Relaxed surfaces of YIn2P3O12 (Imma)

Miller indices refer to the conventional cell with roughly a = 20.3 Å, b = 6.8 Å, c = 5.9 Å. A slab's termination, or an adsorbate's site, needn't be the most stable one. Unless it was free, the lattice is the bulk crystal's, which may come from another functional.

A (100) slab (8 In, 48 O, 12 P and 4 Y atoms), relaxed in r2SCAN:
72
Lattice="5.9387 0 0 0 6.7715 0 0 0 34.6668" pbc="T T F"
O 3.258 1.693 7.666
O 2.681 5.079 7.666
O 1.163 0.519 8.734
O 1.163 2.867 8.734
O 4.776 3.904 8.734
O 4.776 6.253 8.734
P 2.201 1.693 8.761
P 3.737 5.079 8.761
In 5.09 1.693 8.919
In 0.849 5.079 8.919
O 3.077 1.693 10.056
O 2.862 5.079 10.056
O 5.689 1.693 11.051
O 0.25 5.079 11.051
O 1.66 0.493 12.271
P 0.705 1.693 12.266
Y 3.676 1.693 12.261
O 1.66 2.892 12.271
O 4.279 3.879 12.271
Y 2.263 5.079 12.261
P 5.234 5.079 12.266
O 4.279 6.278 12.271
O 5.688 1.693 13.472
O 0.251 5.079 13.472
O 3.193 1.693 14.493
O 2.746 5.079 14.493
O 1.234 0.497 15.671
P 2.216 1.693 15.685
In 5.191 1.693 15.651
O 1.234 2.889 15.671
O 4.704 3.883 15.671
In 0.748 5.079 15.651
P 3.723 5.079 15.685
O 4.704 6.274 15.671
O 3.211 1.693 16.869
O 2.728 5.079 16.869
O 5.697 1.693 17.798
O 0.241 5.079 17.798
O 1.735 0.497 18.996
P 0.754 1.693 18.981
In 3.717 1.693 19.016
O 1.735 2.889 18.996
O 4.204 3.883 18.996
In 2.221 5.079 19.016
P 5.185 5.079 18.981
O 4.204 6.274 18.996
O 5.715 1.693 20.174
O 0.224 5.079 20.174
O 3.22 1.693 21.195
O 2.719 5.079 21.195
O 1.31 0.493 22.396
P 2.264 1.693 22.401
Y 5.232 1.693 22.406
O 1.31 2.892 22.396
O 4.629 3.879 22.396
Y 0.706 5.079 22.406
P 3.674 5.079 22.401
O 4.629 6.278 22.396
O 3.219 1.693 23.616
O 2.72 5.079 23.616
O 5.831 1.693 24.611
O 0.108 5.079 24.611
In 3.818 1.693 25.748
In 2.12 5.079 25.748
O 1.806 0.519 25.932
P 0.768 1.693 25.905
O 1.806 2.867 25.932
O 4.132 3.904 25.932
P 5.171 5.079 25.905
O 4.132 6.253 25.932
O 5.65 1.693 27.001
O 0.289 5.079 27.001

A (010) slab (16 In, 96 O, 24 P and 8 Y atoms), relaxed in r2SCAN:
144
Lattice="5.9387 0 0 0 20.2945 0 0 0 27.8501" pbc="T T F"
O 4.694 0 7.563
O 4.214 10.147 7.563
O 4.177 3.433 7.719
O 4.731 6.714 7.719
O 4.731 13.58 7.719
O 4.177 16.861 7.719
P 3.697 0 8.695
O 2.684 1.188 8.684
O 0.285 8.96 8.684
P 5.211 10.147 8.695
O 0.285 11.335 8.684
O 2.684 19.107 8.684
Y 0.664 0 8.798
O 0.323 2.27 8.75
P 5.219 3.433 8.825
O 0.299 4.611 8.838
O 2.671 5.536 8.838
P 3.689 6.714 8.825
O 2.646 7.877 8.75
Y 2.305 10.147 8.798
O 2.646 12.417 8.75
P 3.689 13.58 8.825
O 2.671 14.759 8.838
O 0.299 15.683 8.838
P 5.219 16.861 8.825
O 0.323 18.024 8.75
In 2.343 3.377 8.963
In 0.627 6.77 8.963
In 0.627 13.525 8.963
In 2.343 16.917 8.963
O 4.584 0 9.976
O 4.324 10.147 9.976
O 4.319 3.366 10.112
O 4.589 6.781 10.112
O 4.589 13.513 10.112
O 4.319 16.928 10.112
O 1.277 0 10.999
O 1.693 10.147 10.999
O 1.755 3.402 11.068
O 1.214 6.745 11.068
O 1.214 13.55 11.068
O 1.755 16.892 11.068
P 2.234 0 12.207
Y 5.192 0 12.205
O 3.193 1.209 12.209
In 3.739 3.389 12.25
In 5.169 6.758 12.25
O 5.715 8.939 12.209
P 0.735 10.147 12.207
Y 3.716 10.147 12.205
O 5.715 11.356 12.209
In 5.169 13.537 12.25
In 3.739 16.905 12.25
O 3.193 19.086 12.209
O 5.733 2.221 12.261
P 0.761 3.418 12.257
O 5.717 4.608 12.256
O 3.192 5.539 12.256
P 2.208 6.729 12.257
O 3.175 7.926 12.261
O 3.175 12.368 12.261
P 2.208 13.566 12.257
O 3.192 14.755 12.256
O 5.717 15.686 12.256
P 0.761 16.876 12.257
O 5.733 18.073 12.261
O 1.284 0 13.41
O 1.745 3.406 13.447
O 1.224 6.741 13.447
O 1.685 10.147 13.41
O 1.224 13.553 13.447
O 1.745 16.889 13.447
O 4.655 0 14.44
O 4.194 3.406 14.403
O 4.715 6.741 14.403
O 4.254 10.147 14.44
O 4.715 13.553 14.403
O 4.194 16.889 14.403
Y 0.747 0 15.645
P 3.704 0 15.644
O 2.746 1.209 15.641
O 0.206 2.221 15.589
In 2.2 3.389 15.6
P 5.178 3.418 15.593
O 0.222 4.608 15.594
O 2.747 5.539 15.594
P 3.73 6.729 15.593
In 0.769 6.758 15.6
O 2.764 7.926 15.589
O 0.224 8.939 15.641
Y 2.222 10.147 15.645
P 5.204 10.147 15.644
O 0.224 11.356 15.641
O 2.764 12.368 15.589
In 0.769 13.537 15.6
P 3.73 13.566 15.593
O 2.747 14.755 15.594
O 0.222 15.686 15.594
In 2.2 16.905 15.6
P 5.178 16.876 15.593
O 0.206 18.073 15.589
O 2.746 19.086 15.641
O 4.184 3.402 16.783
O 4.724 6.745 16.783
O 4.724 13.55 16.783
O 4.184 16.892 16.783
O 4.662 0 16.851
O 4.246 10.147 16.851
O 1.619 3.366 17.738
O 1.35 6.781 17.738
O 1.35 13.513 17.738
O 1.619 16.928 17.738
O 1.355 0 17.874
O 1.614 10.147 17.874
In 3.596 3.377 18.887
In 5.312 6.77 18.887
In 5.312 13.525 18.887
In 3.596 16.917 18.887
P 0.72 3.433 19.025
O 5.64 4.611 19.012
O 3.268 5.536 19.012
P 2.25 6.714 19.025
P 2.25 13.58 19.025
O 3.268 14.759 19.012
O 5.64 15.683 19.012
P 0.72 16.861 19.025
Y 5.274 0 19.052
O 5.616 2.27 19.1
O 3.292 7.877 19.1
Y 3.634 10.147 19.052
O 3.292 12.417 19.1
O 5.616 18.024 19.1
P 2.242 0 19.155
O 3.254 1.188 19.166
O 5.654 8.96 19.166
P 0.727 10.147 19.155
O 5.654 11.335 19.166
O 3.254 19.107 19.166
O 1.762 3.433 20.131
O 1.208 6.714 20.131
O 1.208 13.58 20.131
O 1.762 16.861 20.131
O 1.244 0 20.287
O 1.725 10.147 20.287

A (110) slab (8 In, 48 O, 12 P and 4 Y atoms), relaxed in r2SCAN:
72
Lattice="5.9387 0 0 2.9694 10.6972 0 0 0 29.3618" pbc="T T F"
O 1.995 3.671 7.744
O 5.635 4.796 8.342
O 1.357 0.09 8.642
P 6.775 3.838 8.767
In 3.811 3.712 8.927
O 5.909 2.564 9.071
O 3.353 1.601 9.325
P 2.335 0.472 9.721
Y 5.384 0.502 9.812
O 4.767 7.585 9.888
O 1.697 4.244 10.015
O 6.318 10.044 10.088
O 2.704 9.05 10.469
O 1.451 0.868 10.937
O 4.243 4.449 10.894
P 3.716 7.961 10.923
In 6.595 8.065 11.029
O 2.672 6.851 11.27
O 6.164 6.012 11.719
O 4.701 1.218 11.898
In 2.215 4.844 12.029
P 5.199 4.86 12.038
O 4.6 8.434 12.127
O 6.171 3.732 12.428
O 2.771 2.742 12.66
P 3.731 1.596 13.039
O 7.183 8.705 13.019
Y 0.776 1.601 13.052
O 4.175 5.213 13.146
O 2.773 0.45 13.428
O 3.193 10.204 13.806
O 1.753 5.534 14.085
O 4.671 1.979 14.188
In 5.182 9.094 14.158
P 8.158 9.066 14.166
O 3.198 7.94 14.559
O 5.71 7.043 14.802
O 1.267 2.307 15.174
In 3.726 5.889 15.204
P 6.689 5.917 15.196
O 7.155 9.45 15.277
O 5.715 4.779 15.556
O 3.166 3.837 15.934
O 4.733 9.771 16.216
P 2.208 2.69 16.323
Y 5.163 2.686 16.309
O 7.664 6.279 16.343
O 3.168 1.544 16.702
O 5.707 0.555 16.934
O 4.308 6.55 17.235
P 3.709 10.124 17.323
In 6.693 10.139 17.333
O 1.238 3.068 17.463
O 2.745 8.972 17.643
O 6.236 8.132 18.092
In 2.313 6.919 18.333
O 4.488 3.418 18.424
P 5.192 7.022 18.439
O 4.665 10.535 18.468
O 6.204 5.934 18.893
O 4.242 0.042 19.347
O 2.59 4.94 19.274
O 4.141 7.399 19.474
P 3.603 3.815 19.641
Y 6.493 3.784 19.55
O 2.586 2.686 20.037
O 5.969 1.722 20.291
In 2.128 0.574 20.434
P 5.103 0.449 20.595
O 4.582 4.197 20.72
O 3.273 10.187 21.019
O 3.943 0.616 21.618

A (310) slab (12 In, 72 O, 18 P and 6 Y atoms), relaxed in r2SCAN:
108
Lattice="5.9387 0 0 2.9694 14.3574 0 0 0 33.787" pbc="T T F"
O 4.873 12.705 7.63
O 8.517 13.987 7.709
P 3.721 13.295 8.487
In 6.688 13.262 8.702
O 2.858 12.281 9.318
O 4.606 14.17 9.452
O 6.264 11.497 9.934
O 4.08 0.548 10.044
O 4.271 9.838 9.983
O 6.162 2.145 10.138
P 5.254 10.651 10.786
P 5.132 1.341 10.904
Y 2.361 10.715 10.85
In 2.062 1.224 11.027
O 6.271 9.8 11.604
O 4.093 2.167 11.727
O 4.37 11.539 11.707
O 5.997 0.409 11.807
O 1.794 2.881 12.405
O 2.663 9.106 12.433
O 7.616 12.266 12.413
O 5.7 13.985 12.431
O 5.661 4.481 12.503
O 4.735 7.546 12.535
P 0.771 3.688 13.264
P 3.691 8.332 13.313
Y 3.695 13.115 13.266
P 6.661 13.116 13.276
In 3.826 3.572 13.381
In 6.568 8.471 13.359
O 1.827 4.539 14.053
O 2.661 7.49 14.126
O 5.7 12.259 14.124
O 7.61 13.953 14.14
O 5.846 2.764 14.173
O 4.584 9.286 14.18
O 3.213 2.03 14.84
O 6.17 6.897 14.849
O 1.308 0.312 14.855
O 4.217 5.161 14.858
O 7.161 9.921 14.876
O 3.169 11.613 14.898
P 2.258 1.172 15.703
Y 5.227 1.171 15.696
In 2.228 6.009 15.67
P 5.196 6.034 15.671
In 5.167 10.778 15.718
P 8.141 10.756 15.738
O 6.184 5.187 16.498
O 4.205 6.858 16.525
O 3.222 0.326 16.555
O 1.305 2.014 16.561
O 3.193 9.923 16.581
O 7.148 11.598 16.57
O 4.634 2.776 17.226
O 2.717 4.464 17.232
O 1.76 7.55 17.217
O 5.715 9.225 17.206
O 4.703 12.289 17.261
O 8.663 13.961 17.289
P 6.706 8.391 18.049
P 3.681 3.619 18.084
Y 6.65 3.619 18.091
In 3.741 8.37 18.069
P 3.712 13.114 18.115
In 6.68 13.139 18.117
O 2.726 2.761 18.947
O 4.631 4.478 18.932
O 5.74 7.535 18.889
O 7.686 9.227 18.911
O 2.739 12.251 18.938
O 4.691 13.987 18.929
O 6.031 2.027 19.614
O 1.298 5.195 19.647
O 4.324 9.862 19.607
O 4.111 0.252 19.734
O 3.208 6.889 19.663
O 6.247 11.658 19.661
In 2.112 1.218 20.406
In 2.341 10.677 20.428
P 5.168 1.102 20.523
P 2.247 6.032 20.511
Y 5.213 6.033 20.521
P 5.217 10.816 20.474
O 0.278 0.309 21.284
O 4.173 11.602 21.252
O 4.145 1.91 21.382
O 3.208 5.162 21.356
O 7.231 6.882 21.374
O 6.245 10.042 21.354
O 5.88 4.381 21.98
O 1.846 2.623 22.06
O 4.538 7.609 22.08
O 2.638 9.348 22.183
In 3.877 3.566 22.76
P 0.806 3.449 22.883
Y 6.547 8.433 22.937
P 3.654 8.497 23.001
O 5.716 2.646 23.649
O 1.859 4.242 23.743
O 4.637 9.31 23.804
O 2.644 7.651 23.853
O 4.302 4.978 24.335
O 6.05 6.867 24.469
In 2.22 5.886 25.085
P 5.187 5.853 25.3
O 6.33 5.161 26.078
O 4.035 6.443 26.157
